Relaxed crystal structures

CoB (Pnma), relaxed in PBEsol:
{"group": "Pnma", "cell": {"a": 5.079, "b": 3.05, "c": 3.882}, "sites": [["Co", "4c", 0.1767, 0.25, 0.1284], ["B", "4c", 0.0326, 0.25, 0.6262]]}

HfTa4B6 (Cmmm), relaxed in r2SCAN:
{"group": "Cmmm", "cell": {"a": 3.153, "b": 22.791, "c": 3.32}, "sites": [["Hf", "2a", 0, 0, 0], ["Ta", "4i", 0, 0.3845, 0], ["Ta", "4j", 0, 0.1947, 0.5], ["B", "4i", 0, 0.2728, 0], ["B", "4j", 0, 0.0832, 0.5], ["B", "4j", 0, 0.4596, 0.5]]}

Cr3SiB4 (Pmmm), relaxed in PBEsol:
{"group": "Pmmm", "cell": {"a": 2.877, "b": 2.935, "c": 7.749}, "sites": [["Cr", "1a", 0, 0, 0], ["Cr", "2r", 0, 0.5, 0.3144], ["Si", "1d", 0.5, 0, 0.5], ["B", "2s", 0.5, 0, 0.228], ["B", "2t", 0.5, 0.5, 0.1117]]}
